Relaxed structures: R-3 La4Ti3O12(0001) on Pnma LaFeO3(110)

2 cells of La4Ti3O12(0001) on 1 of LaFeO3(110), with [1-210] along [001]; the film is strained by −0.3% and −0.3% in the plane and +0.4% along its normal. The learned potential PET-MAD placed the film on the substrate, for up to three pairs of terminations. DFT then relaxed up to 6 Å on each side of the interface, with the rest of the substrate held and the rest of the film rigid, and the same atoms of each slab alone.

The interface (16 Fe, 40 La, 120 O and 18 Ti atoms), relaxed in r2SCAN+rVV10:
194
Lattice="5.5332 0 0 0 9.5853 0 0 0 57.6" pbc="T T F"
O 5.285 5.746 6.806
La 3.23 5.103 7.078
O 3.803 2.833 7.44
O 2.238 7.223 7.472
Fe 0.538 6.742 8.079
Fe 2.805 1.77 8.508
O 1.461 0.587 8.89
O 4.012 5.287 9.259
O 5.323 7.962 9.301
La 2.942 8.13 9.44
La 5.392 3.29 9.491
O 1.213 5.622 9.452
O 4.103 0.93 9.604
O 2.202 3.078 9.684
Fe 0.156 0.099 10.31
Fe 2.648 4.796 10.47
O 1.522 8.723 11.305
O 0.378 1.684 11.493
La 0.009 6.507 11.453
O 4.024 3.74 11.573
O 3.087 6.439 11.562
La 2.825 1.569 11.753
O 1.229 4.407 11.771
O 4.292 8.917 11.822
Fe 0 3.223 12.708
Fe 2.767 8.016 12.708
O 1.206 7.066 13.51
La 2.731 4.914 13.704
O 2.353 0.07 13.775
O 4.328 2.062 13.808
O 1.561 2.781 13.87
O 5.12 4.773 13.902
La 5.498 9.514 13.974
O 3.972 7.362 14.168
Fe 2.767 1.62 14.97
Fe 0 6.412 14.97
O 1.561 5.463 15.771
La 0.035 3.31 15.965
O 0.413 8.052 16.037
O 3.972 0.459 16.069
O 1.206 1.177 16.131
O 3.18 3.17 16.164
La 2.802 7.911 16.235
O 4.328 5.759 16.429
Fe 0 0.017 17.231
Fe 2.767 4.809 17.231
O 1.206 3.86 18.033
La 2.731 1.707 18.226
O 2.353 6.449 18.298
O 4.328 8.441 18.33
O 5.12 1.567 18.425
O 1.561 9.16 18.392
La 5.498 6.308 18.497
O 3.972 4.156 18.69
Fe 0.007 3.18 19.467
Fe 2.784 8.007 19.509
O 1.563 2.28 20.315
La 0.03 0.088 20.447
O 4.029 6.834 20.452
O 0.363 4.784 20.606
La 2.775 4.683 20.698
O 1.256 7.454 20.687
O 3.169 9.533 20.75
O 4.303 2.49 20.927
Fe 5.464 6.386 21.735
Fe 2.842 1.578 21.944
O 1.144 0.792 22.514
O 4.054 5.397 22.62
La 0.052 3.278 22.767
La 2.657 7.891 22.776
O 5.069 8.013 22.76
O 2.434 3.301 22.87
O 1.278 5.714 23.099
O 4.002 0.944 23.384
Fe 5.514 9.575 23.725
Fe 2.889 4.783 24.125
O 1.249 8.631 24.678
O 4.657 4.042 24.753
O 3.188 6.74 24.802
La 5.476 6.437 25.094
O 1.988 4.167 26.02
La 2.52 8.555 26.556
La 5.22 3.175 26.776
O 4.897 8.253 26.807
O 1.083 1.071 26.965
O 3.865 1.206 27.107
O 4.226 5.47 27.096
O 1.398 6.496 27.098
Ti 2.472 5.073 27.558
Ti 5.242 0.176 27.796
O 0.975 4.234 28.735
O 3.712 3.69 28.891
La 5.286 6.585 28.914
O 1.134 8.714 28.902
La 2.436 1.676 29.072
O 3.856 9.073 29.163
O 5.525 1.641 29.253
O 2.835 6.422 29.253
Ti 5.205 3.328 30.096
Ti 2.515 8.083 30.121
O 4.972 5.022 31.062
O 2.166 0.237 31.171
O 1.26 2.909 31.2
O 1.17 7.157 31.195
O 4.028 2.376 31.263
La 2.475 4.978 31.326
La 5.23 0.143 31.357
O 3.926 7.662 31.368
Ti 2.469 1.759 32.52
Ti 5.236 6.552 32.52
O 3.708 0.641 33.344
O 0.872 1.254 33.339
O 2.832 3.387 33.345
O 0.942 5.433 33.344
O 3.638 6.046 33.339
O 0.065 8.18 33.345
La 5.239 3.358 33.644
La 2.472 8.15 33.644
La 5.238 0.164 35.349
La 2.471 4.957 35.349
O 2.111 0.138 35.651
O 4.074 2.267 35.655
O 1.234 2.881 35.65
O 4.878 4.93 35.651
O 1.307 7.059 35.655
O 4 7.674 35.65
Ti 2.473 1.764 36.476
Ti 5.24 6.557 36.476
La 5.241 3.36 37.659
La 2.474 8.153 37.659
O 3.696 0.692 37.782
O 0.932 1.236 37.783
O 2.789 3.365 37.773
O 0.929 5.484 37.782
O 3.699 6.029 37.783
O 0.022 8.158 37.773
Ti 5.239 0.166 38.862
Ti 2.473 4.959 38.862
O 4.923 1.763 39.944
O 1.248 3.884 39.941
O 4.01 4.432 39.947
O 2.156 6.556 39.944
O 4.014 8.677 39.941
O 1.243 9.224 39.947
La 2.471 1.761 40.063
La 5.237 6.554 40.063
Ti 5.236 3.357 41.248
Ti 2.469 8.15 41.248
O 2.832 0.192 42.073
O 0.942 2.238 42.073
O 3.638 2.851 42.067
O 0.065 4.985 42.073
O 3.708 7.031 42.073
O 0.872 7.644 42.067
La 5.239 0.163 42.373
La 2.472 4.955 42.373
La 2.471 1.762 44.078
La 5.238 6.554 44.078
O 4.878 1.735 44.379
O 1.307 3.864 44.383
O 4 4.479 44.378
O 2.111 6.528 44.379
O 4.074 8.657 44.383
O 1.234 9.271 44.378
Ti 5.24 3.362 45.204
Ti 2.473 8.155 45.204
La 5.241 0.165 46.387
La 2.474 4.957 46.387
O 2.805 0.175 46.486
O 0.937 2.272 46.487
O 3.695 2.845 46.5
O 0.039 4.968 46.486
O 3.704 7.064 46.487
O 0.928 7.638 46.5
Ti 2.475 1.763 47.545
Ti 5.242 6.556 47.545
O 1.292 0.676 48.679
O 4.001 1.279 48.686
O 2.124 3.328 48.681
O 4.059 5.468 48.679
O 1.234 6.072 48.686
O 4.89 8.12 48.681
La 5.239 3.356 48.885
La 2.473 8.149 48.885
Ti 5.24 0.161 50.019
Ti 2.473 4.953 50.019
O 0.149 1.751 50.802
La 2.475 1.756 50.834
O 3.629 3.777 50.8
O 0.875 4.543 50.802
O 2.916 6.544 50.802
La 5.241 6.549 50.834
O 0.863 8.57 50.8
O 3.641 9.336 50.802

The strained slab of R-3 La4Ti3O12(0001) alone (24 La, 72 O and 18 Ti atoms), relaxed in r2SCAN+rVV10:
114
Lattice="5.5332 0 0 0 9.5853 0 0 0 38.4" pbc="T T F"
O 1.298 0.561 7.249
La 5.235 3.351 7.212
O 4.065 5.354 7.249
La 2.468 8.143 7.212
O 4.085 1.337 7.25
O 2.021 3.363 7.25
O 1.319 6.129 7.25
O 4.787 8.155 7.25
Ti 5.235 0.156 8.043
Ti 2.468 4.949 8.043
La 2.469 1.753 9.194
La 5.235 6.546 9.194
O 0.041 1.779 9.382
O 3.705 3.844 9.381
O 0.892 4.429 9.382
O 2.807 6.572 9.382
O 0.938 8.636 9.381
O 3.658 9.222 9.382
Ti 5.234 3.35 10.511
Ti 2.467 8.142 10.511
O 2.147 0.147 11.567
O 4.013 2.274 11.56
O 1.239 2.833 11.565
O 4.913 4.939 11.567
O 1.246 7.066 11.56
O 4.006 7.625 11.565
La 5.234 0.155 11.667
La 2.467 4.947 11.667
Ti 2.467 1.751 12.857
Ti 5.234 6.543 12.857
O 3.706 0.632 13.682
O 0.869 1.245 13.676
O 2.829 3.379 13.682
O 0.939 5.425 13.682
O 3.636 6.038 13.676
O 0.063 8.171 13.682
La 5.236 3.349 13.982
La 2.47 8.142 13.982
La 5.236 0.155 15.687
La 2.469 4.948 15.687
O 2.109 0.129 15.988
O 4.071 2.258 15.992
O 1.231 2.873 15.987
O 4.875 4.922 15.988
O 1.304 7.051 15.992
O 3.998 7.665 15.987
Ti 2.471 1.756 16.813
Ti 5.237 6.548 16.813
La 5.238 3.351 17.996
La 2.471 8.144 17.996
O 3.693 0.683 18.119
O 0.929 1.227 18.121
O 2.786 3.357 18.11
O 0.927 5.476 18.119
O 3.696 6.02 18.121
O 0.019 8.149 18.11
Ti 5.237 0.158 19.199
Ti 2.47 4.95 19.199
O 4.92 1.755 20.281
O 1.245 3.876 20.278
O 4.007 4.423 20.285
O 2.154 6.547 20.281
O 4.012 8.668 20.278
O 1.24 9.216 20.285
La 2.468 1.753 20.401
La 5.235 6.545 20.401
Ti 5.234 3.348 21.585
Ti 2.467 8.141 21.585
O 2.829 0.184 22.41
O 0.939 2.23 22.41
O 3.636 2.842 22.404
O 0.063 4.976 22.41
O 3.706 7.022 22.41
O 0.869 7.635 22.404
La 5.236 0.154 22.71
La 2.47 4.947 22.71
La 2.469 1.753 24.415
La 5.236 6.546 24.415
O 4.875 1.727 24.716
O 1.304 3.856 24.721
O 3.998 4.47 24.716
O 2.109 6.519 24.716
O 4.071 8.648 24.721
O 1.231 9.263 24.716
Ti 5.237 3.353 25.542
Ti 2.471 8.146 25.542
La 5.238 0.156 26.725
La 2.471 4.949 26.725
O 2.803 0.167 26.823
O 0.935 2.263 26.824
O 3.693 2.836 26.837
O 0.036 4.959 26.823
O 3.701 7.056 26.824
O 0.926 7.629 26.837
Ti 2.473 1.755 27.883
Ti 5.239 6.547 27.883
O 1.29 0.667 29.017
O 3.999 1.27 29.023
O 2.121 3.319 29.019
O 4.056 5.46 29.017
O 1.232 6.063 29.023
O 4.888 8.112 29.019
La 5.237 3.348 29.222
La 2.47 8.14 29.222
Ti 5.237 0.152 30.356
Ti 2.47 4.945 30.356
O 0.147 1.742 31.139
O 3.627 3.768 31.138
O 0.872 4.535 31.139
O 2.913 6.535 31.139
O 0.86 8.561 31.138
O 3.639 9.327 31.139
La 2.472 1.748 31.172
La 5.239 6.54 31.172

The interface (16 Fe, 40 La, 120 O and 18 Ti atoms), relaxed in r2SCAN+rVV10:
194
Lattice="5.5332 0 0 0 9.5853 0 0 0 57.6" pbc="T T F"
O 0.111 7.269 6.73
La 5.381 9.5 7.095
O 3.012 9.464 7.297
O 4.546 2.182 7.428
Fe 2.95 1.549 8.257
Fe 5.515 6.405 8.259
O 1.145 0.706 8.953
O 2.365 3.113 9.231
O 4.364 5.298 9.174
La 2.701 8.11 9.238
La 5.481 3.055 9.336
O 1.512 5.967 9.254
O 5.136 8.032 9.295
O 3.94 0.872 9.745
Fe 2.755 4.779 10.199
Fe 5.526 0.03 10.46
O 1.535 8.691 11.216
O 4.013 3.743 11.433
La 0 6.427 11.419
O 0.368 1.65 11.496
O 1.257 4.329 11.514
O 3.12 6.393 11.476
La 2.771 1.609 11.662
O 4.332 8.885 11.837
Fe 0 3.223 12.602
Fe 2.767 8.016 12.602
O 1.206 7.066 13.404
La 2.731 4.914 13.598
O 2.353 0.07 13.669
O 4.328 2.062 13.702
O 1.561 2.781 13.764
O 5.12 4.773 13.796
La 5.498 9.514 13.868
O 3.972 7.362 14.062
Fe 2.767 1.62 14.864
Fe 0 6.412 14.864
O 1.561 5.463 15.665
La 0.035 3.31 15.859
O 0.413 8.052 15.931
O 3.972 0.459 15.963
O 1.206 1.177 16.025
O 3.18 3.17 16.058
La 2.802 7.911 16.129
O 4.328 5.759 16.323
Fe 0 0.017 17.125
Fe 2.767 4.809 17.125
O 1.206 3.86 17.927
La 2.731 1.707 18.12
O 2.353 6.449 18.192
O 4.328 8.441 18.224
O 5.12 1.567 18.319
O 1.561 9.16 18.287
La 5.498 6.308 18.391
O 3.972 4.156 18.584
Fe 5.531 3.201 19.398
Fe 2.776 8.005 19.389
O 1.543 2.261 20.164
La 0.003 0.043 20.367
O 4.049 6.902 20.431
O 0.391 4.847 20.495
La 2.759 4.79 20.54
O 1.275 7.488 20.605
O 3.142 9.574 20.55
O 4.276 2.534 20.821
Fe 2.729 1.614 21.625
Fe 0.008 6.451 21.808
O 1.15 0.708 22.366
O 4.16 5.332 22.57
La 2.732 8.14 22.627
O 2.265 3.269 22.673
La 5.379 3.132 22.835
O 5.109 8.106 22.758
O 1.503 5.931 23.021
O 3.871 0.885 23.137
Fe 2.787 4.793 23.707
Fe 0.077 0.059 23.846
O 1.734 8.851 24.645
O 0.287 1.839 24.742
O 3.867 3.766 24.771
La 2.56 1.6 25.16
O 4.529 8.557 26.459
La 5.046 3.636 26.751
La 2.161 7.923 26.791
O 1.879 3.371 26.88
O 3.61 5.732 27.026
O 1.214 0.584 27.133
O 3.932 1.548 27.117
O 0.859 5.936 27.132
Ti 5.024 0.137 27.713
Ti 2.222 4.91 27.861
O 3.41 9.035 28.944
La 2.271 1.713 28.988
O 3.604 3.838 28.981
O 0.631 8.463 29.006
La 4.938 6.431 29.114
O 0.777 4.254 29.209
O 5.353 1.602 29.316
O 2.487 6.405 29.287
Ti 5.011 3.242 30.221
Ti 2.181 8.084 30.185
O 1.891 0.166 31.181
O 4.64 4.969 31.242
O 3.665 2.288 31.267
O 0.953 7.09 31.322
O 3.712 7.633 31.307
La 4.963 0.117 31.407
O 0.889 2.833 31.444
La 2.185 4.9 31.435
Ti 2.191 1.702 32.6
Ti 4.957 6.495 32.6
O 3.429 0.583 33.425
O 0.593 1.196 33.419
O 2.553 3.33 33.425
O 0.663 5.376 33.425
O 3.36 5.989 33.419
O 5.32 8.122 33.425
La 4.96 3.3 33.724
La 2.193 8.093 33.724
La 4.959 0.107 35.429
La 2.193 4.899 35.429
O 1.833 0.08 35.73
O 3.795 2.209 35.735
O 0.955 2.824 35.73
O 4.599 4.873 35.73
O 1.028 7.002 35.735
O 3.722 7.616 35.73
Ti 2.195 1.707 36.556
Ti 4.961 6.5 36.556
La 4.962 3.302 37.739
La 2.195 8.095 37.739
O 3.417 0.634 37.861
O 0.653 1.179 37.863
O 2.51 3.308 37.853
O 0.651 5.427 37.861
O 3.42 5.971 37.863
O 5.277 8.101 37.853
Ti 4.96 0.109 38.942
Ti 2.194 4.901 38.942
O 4.644 1.706 40.024
O 0.969 3.827 40.021
O 3.731 4.374 40.027
O 1.878 6.498 40.024
O 3.736 8.62 40.021
O 0.964 9.167 40.027
La 2.192 1.704 40.143
La 4.959 6.497 40.143
Ti 4.957 3.299 41.328
Ti 2.191 8.092 41.328
O 3.36 2.794 42.147
O 0.593 7.586 42.147
O 2.553 0.135 42.153
O 0.663 2.181 42.153
O 5.32 4.927 42.153
O 3.429 6.973 42.153
La 4.96 0.105 42.453
La 2.193 4.898 42.453
La 2.193 1.704 44.158
La 4.959 6.497 44.158
O 4.599 1.678 44.459
O 1.028 3.807 44.463
O 3.722 4.421 44.458
O 1.833 6.471 44.459
O 3.795 8.6 44.463
O 0.955 9.214 44.458
Ti 4.961 3.305 45.284
Ti 2.195 8.097 45.284
La 4.962 0.107 46.467
La 2.195 4.9 46.467
O 2.527 0.118 46.566
O 0.659 2.214 46.567
O 3.416 2.787 46.58
O 5.293 4.91 46.566
O 3.425 7.007 46.567
O 0.65 7.58 46.58
Ti 2.196 1.706 47.625
Ti 4.963 6.498 47.625
O 1.014 0.618 48.759
O 3.722 1.222 48.766
O 1.845 3.27 48.761
O 3.78 5.411 48.759
O 0.956 6.014 48.766
O 4.612 8.063 48.761
La 4.961 3.299 48.965
La 2.194 8.091 48.965
Ti 4.961 0.103 50.099
Ti 2.194 4.896 50.099
La 2.196 1.699 50.914
O 5.404 1.694 50.882
O 3.351 3.719 50.88
O 0.596 4.486 50.882
O 2.637 6.486 50.882
La 4.963 6.491 50.914
O 0.584 8.512 50.88
O 3.363 9.278 50.882

The interface (16 Fe, 40 La, 120 O and 18 Ti atoms), relaxed in r2SCAN+rVV10:
194
Lattice="5.5332 0 0 0 9.5853 0 0 0 57.6" pbc="T T F"
O 0.411 5.012 6.948
O 3.779 2.692 7.097
La 2.684 4.854 7.052
O 3.648 6.922 7.151
Fe 5.276 6.367 8.003
Fe 2.76 1.721 8.211
O 1.377 0.604 8.613
La 2.789 8.087 9.028
La 5.369 3.13 9.077
O 2.19 3.289 9.137
O 4.27 5.21 9.179
O 1.572 6.026 9.151
O 5.236 7.93 9.155
O 4.043 0.959 9.376
Fe 0.058 0.035 10.127
Fe 2.694 4.833 10.265
O 1.525 8.719 11.057
O 0.394 1.682 11.209
La 0.035 6.523 11.213
O 3.94 3.666 11.326
O 1.192 4.404 11.428
O 3.139 6.413 11.387
La 2.799 1.53 11.504
O 4.295 8.959 11.593
Fe 0 3.223 12.44
Fe 2.767 8.016 12.44
O 1.206 7.066 13.242
La 2.731 4.914 13.436
O 2.353 0.07 13.508
O 4.328 2.062 13.54
O 1.561 2.781 13.602
O 5.12 4.773 13.635
La 5.498 9.514 13.706
O 3.972 7.362 13.9
Fe 2.767 1.62 14.702
Fe 0 6.412 14.702
O 1.561 5.463 15.504
La 0.035 3.31 15.697
O 3.972 0.459 15.801
O 0.413 8.052 15.769
O 1.206 1.177 15.863
O 3.18 3.17 15.896
La 2.802 7.911 15.968
O 4.328 5.759 16.161
Fe 0 0.017 16.963
Fe 2.767 4.809 16.963
O 1.206 3.86 17.765
La 2.731 1.707 17.958
O 2.353 6.449 18.03
O 4.328 8.441 18.062
O 1.561 9.16 18.125
O 5.12 1.567 18.157
La 5.498 6.308 18.229
O 3.972 4.156 18.422
Fe 5.53 3.192 19.202
Fe 2.76 8.001 19.252
O 1.533 2.262 20.086
La 0.039 0.11 20.19
O 0.353 4.805 20.305
O 3.934 6.803 20.309
O 1.153 7.544 20.36
La 2.782 4.665 20.463
O 3.193 9.528 20.476
O 4.288 2.496 20.604
Fe 5.441 6.383 21.481
Fe 2.876 1.584 21.642
O 1.284 0.658 22.298
La 0.062 3.17 22.543
O 2.473 3.299 22.53
O 1.49 5.896 22.5
La 2.655 8.005 22.534
O 4.286 5.19 22.59
O 5.047 7.976 22.61
O 4.199 1.06 23.061
Fe 0.066 9.535 23.547
Fe 2.554 4.904 23.723
O 1.304 8.563 24.511
O 0.822 4.172 24.571
O 3.111 6.545 24.557
La 5.482 6.405 24.885
La 2.613 8.259 26.532
La 0.114 3.115 26.669
O 5.027 8.044 26.693
O 1.394 0.724 26.821
O 4.225 1.137 26.799
O 2.447 3.31 26.817
O 4.441 5.235 26.786
O 1.573 6.091 26.843
Ti 5.421 0.058 27.617
Ti 2.798 4.885 27.603
La 2.721 1.681 28.787
La 5.53 6.439 28.797
O 1.265 8.526 28.8
O 1.14 4.294 28.866
O 0.237 1.655 28.972
O 3.928 3.782 28.983
O 3.105 6.42 28.99
O 3.982 9.112 28.966
Ti 5.484 3.263 30.038
Ti 2.738 8.042 30.01
O 2.389 0.082 31.06
O 4.282 2.206 31.131
O 1.51 2.759 31.089
O 5.195 4.88 31.086
O 1.46 7.005 31.054
O 4.228 7.553 31.143
La 5.483 0.07 31.217
La 2.734 4.871 31.202
Ti 2.723 1.667 32.394
Ti 5.49 6.46 32.394
O 3.962 0.549 33.218
O 1.126 1.162 33.212
O 3.086 3.295 33.219
O 1.196 5.341 33.218
O 3.892 5.954 33.212
O 0.319 8.088 33.219
La 5.493 3.266 33.518
La 2.726 8.058 33.518
La 5.492 0.072 35.223
La 2.726 4.865 35.223
O 2.365 0.046 35.524
O 4.328 2.175 35.529
O 1.488 2.789 35.524
O 5.132 4.838 35.524
O 1.561 6.967 35.529
O 4.254 7.582 35.524
Ti 2.727 1.672 36.35
Ti 5.494 6.465 36.35
La 5.495 3.268 37.533
La 2.728 8.06 37.533
O 3.043 3.273 37.647
O 0.276 8.066 37.647
O 3.95 0.6 37.655
O 1.186 1.144 37.657
O 1.183 5.392 37.655
O 3.953 5.937 37.657
Ti 5.493 0.074 38.736
Ti 2.727 4.867 38.736
O 5.177 1.671 39.818
O 1.502 3.792 39.815
O 4.263 4.34 39.821
O 2.41 6.464 39.818
O 4.269 8.585 39.815
O 1.497 9.132 39.821
La 2.725 1.669 39.937
La 5.491 6.462 39.937
Ti 5.49 3.265 41.122
Ti 2.723 8.057 41.122
O 3.086 0.1 41.947
O 1.196 2.146 41.947
O 3.892 2.759 41.941
O 0.319 4.893 41.947
O 3.962 6.939 41.947
O 1.126 7.552 41.941
La 5.493 0.07 42.247
La 2.726 4.863 42.247
La 2.726 1.67 43.952
La 5.492 6.462 43.952
O 5.132 1.643 44.253
O 1.561 3.772 44.257
O 4.254 4.387 44.252
O 2.365 6.436 44.253
O 4.328 8.565 44.257
O 1.488 9.179 44.252
Ti 5.494 3.27 45.078
Ti 2.727 8.062 45.078
La 5.495 0.073 46.261
La 2.728 4.865 46.261
O 3.059 0.083 46.36
O 1.191 2.179 46.361
O 3.949 2.753 46.374
O 0.293 4.876 46.36
O 3.958 6.972 46.361
O 1.183 7.545 46.374
Ti 2.729 1.671 47.419
Ti 5.496 6.464 47.419
O 1.546 0.583 48.553
O 4.255 1.187 48.56
O 2.378 3.236 48.555
O 4.313 5.376 48.553
O 1.488 5.98 48.56
O 5.144 8.028 48.555
La 5.494 3.264 48.759
La 2.727 8.057 48.759
Ti 5.494 0.069 49.893
Ti 2.727 4.861 49.893
O 0.403 1.659 50.676
La 2.729 1.664 50.708
O 3.883 3.685 50.674
O 1.129 4.451 50.676
O 3.17 6.452 50.676
La 5.495 6.457 50.708
O 1.117 8.477 50.674
O 3.895 9.244 50.676
